Relaxed point defects in TaAgCu2Se4 (P-42m)

Each is one defect in a periodic cell, named by the atoms that it adds and removes. Nearby atoms may have rearranged, and its site needn't be the most stable one. Unless it was free, the lattice is the bulk crystal's, which may come from another functional.

One interstitial H atom (Ag6Cu12HSe24Ta6, charge +1), loosely relaxed in r2SCAN:
49
Lattice="5.705 -5.705 6.1334 5.705 -5.705 -6.1334 5.705 11.41 0" pbc="T T T"
Cu 8.574 0.02 -6.122
Se 7.304 -4.105 -4.918
Se 9.995 4.292 -4.845
H 6.868 -4.517 -3.489
Ag 5.733 0.007 -3.07
Ag 11.429 0.018 -3.06
Ag 11.222 5.53 -2.976
Se 9.993 -9.949 -1.396
Se 7.168 -7.132 -1.355
Se 4.265 -4.234 -1.355
Se 9.988 -4.217 -1.363
Se 1.459 -1.425 -1.388
Se 7.188 -1.419 -1.37
Se 12.88 -1.413 -1.356
Se 4.284 1.45 -1.365
Se 9.986 1.467 -1.361
Se 7.163 4.279 -1.358
Cu 11.365 -8.504 -0.031
Ta 5.724 -5.675 0.013
Cu 8.572 -5.662 -0.006
Ta 11.424 -5.662 0
Cu 5.747 -2.83 -0.019
Cu 11.438 -2.817 0.014
Cu 2.905 -0.053 -0.025
Ta 5.744 0.018 -0.002
Cu 8.586 0.022 0.009
Ta 11.432 0.031 0.006
Cu 14.278 0.062 -0.012
Cu 5.722 2.87 0.009
Cu 11.419 2.877 0.008
Ta 5.722 5.725 0.004
Cu 8.569 5.72 0.01
Cu 5.755 8.569 -0.016
Se 9.966 -7.115 1.356
Se 7.177 -4.227 1.361
Se 12.872 -4.239 1.371
Se 4.303 -1.443 1.361
Se 9.994 -1.413 1.375
Se 7.174 1.464 1.364
Se 12.878 1.481 1.369
Se 4.283 4.283 1.371
Se 9.986 4.288 1.371
Se 7.171 7.168 1.371
Ag 5.74 -5.681 3.039
Ag 5.719 0.046 3.064
Ag 11.438 0.029 3.073
Se 7.155 -1.412 4.768
Se 9.985 1.466 4.775
Ta 5.728 -5.68 6.074

One interstitial H atom (Ag6Cu12HSe24Ta6, charge -1), loosely relaxed in r2SCAN:
49
Lattice="5.705 -5.705 6.1334 5.705 -5.705 -6.1334 5.705 11.41 0" pbc="T T T"
Se 7.136 -4.268 -4.784
Se 9.958 4.27 -4.772
Ag 5.7 -5.696 -3.071
Ag 11.405 0.001 -3.074
Ag 5.721 -0.019 -2.976
Se 9.96 -9.955 -1.366
Se 7.149 -7.129 -1.353
Se 4.261 -4.254 -1.378
Se 7.179 -1.481 -1.36
Se 12.842 -1.439 -1.351
Se 9.959 1.442 -1.383
Se 4.236 1.462 -1.396
Se 7.148 4.281 -1.381
Se 7.125 9.961 -1.379
Se 9.932 -4.212 -1.264
Cu 11.407 -8.543 0.008
Ta 5.694 -5.684 -0.002
Ta 11.395 -5.687 0.037
Cu 14.247 -5.71 0.004
Cu 5.691 -2.794 -0.012
Cu 2.832 -0.042 0.002
Cu 8.498 0.007 -0.02
Ta 11.391 0.014 -0.004
Cu 14.253 0.013 0.003
Cu 5.74 2.866 -0.002
Cu 11.388 2.864 -0.019
Ta 5.695 5.71 -0.01
Cu 8.547 5.721 -0.011
Cu 5.69 8.564 -0.004
Cu 8.544 -5.704 0.062
Cu 11.429 -2.829 0.069
Ta 5.606 0.093 0.159
H 4.613 1.091 1.302
Se 4.265 4.268 1.35
Se 9.95 4.271 1.35
Se 9.971 -7.149 1.398
Se 7.119 -4.25 1.375
Se 12.862 -4.273 1.4
Se 4.206 -1.575 1.386
Se 9.956 -1.413 1.37
Se 7.279 1.492 1.379
Se 12.841 1.465 1.351
Se 7.137 7.155 1.357
Ag 11.404 0.017 3.06
Ag 5.59 0.116 3.109
Ag 11.392 5.704 3.059
Se 7.103 -1.404 4.757
Se 9.948 1.449 4.767
Ta 11.401 5.711 6.124

One interstitial H atom (Ag6Cu12HSe24Ta6, atomic moments summing to 0.7 μB), loosely relaxed in r2SCAN:
49
Lattice="5.705 -5.705 6.1334 5.705 -5.705 -6.1334 5.705 11.41 0" pbc="T T T"
Se 7.14 -4.25 -4.788
Se 9.961 4.275 -4.765
Ag 5.709 -5.695 -3.072
Ag 11.403 -0.008 -3.072
Ag 5.693 0.008 -3.006
Se 9.955 -9.95 -1.366
Se 12.851 -1.431 -1.358
Se 9.966 1.447 -1.375
Se 7.141 4.29 -1.376
Se 12.843 4.269 -1.359
Se 9.96 7.151 -1.377
Se 7.121 9.965 -1.374
Se 9.909 -4.198 -1.285
Se 7.136 -1.427 -1.331
Se 4.245 1.457 -1.344
Ta 11.397 -11.398 -0.006
Cu 11.401 -8.53 -0.014
Cu 8.535 -5.713 0.03
Ta 11.374 -5.669 0.024
Cu 14.229 -5.703 -0.009
Cu 5.71 -2.842 -0.026
Cu 11.423 -2.822 0.032
Cu 2.835 -0.035 0.005
Cu 8.547 -0.002 -0.016
Ta 11.406 0.016 0.002
Cu 14.258 0.012 0.005
Cu 5.735 2.872 0.007
Cu 11.398 2.861 -0.001
Ta 5.687 5.718 -0.005
Cu 8.547 5.719 -0.001
Ta 11.393 5.71 0
Cu 5.69 8.566 0.003
Ta 5.642 0.062 0.116
Se 4.218 -1.577 1.338
Se 7.278 1.49 1.34
Se 4.246 4.268 1.349
Se 9.964 -7.138 1.386
Se 7.125 -4.265 1.374
Se 12.84 -4.262 1.388
Se 9.967 -1.422 1.375
Se 12.849 1.459 1.362
Se 9.949 4.266 1.359
Se 7.133 7.152 1.363
H 4.751 0.954 1.508
Ag 11.398 0.03 3.068
Ag 5.557 0.145 3.066
Ag 11.383 5.704 3.067
Se 7.069 -1.369 4.717
Se 9.941 1.457 4.776
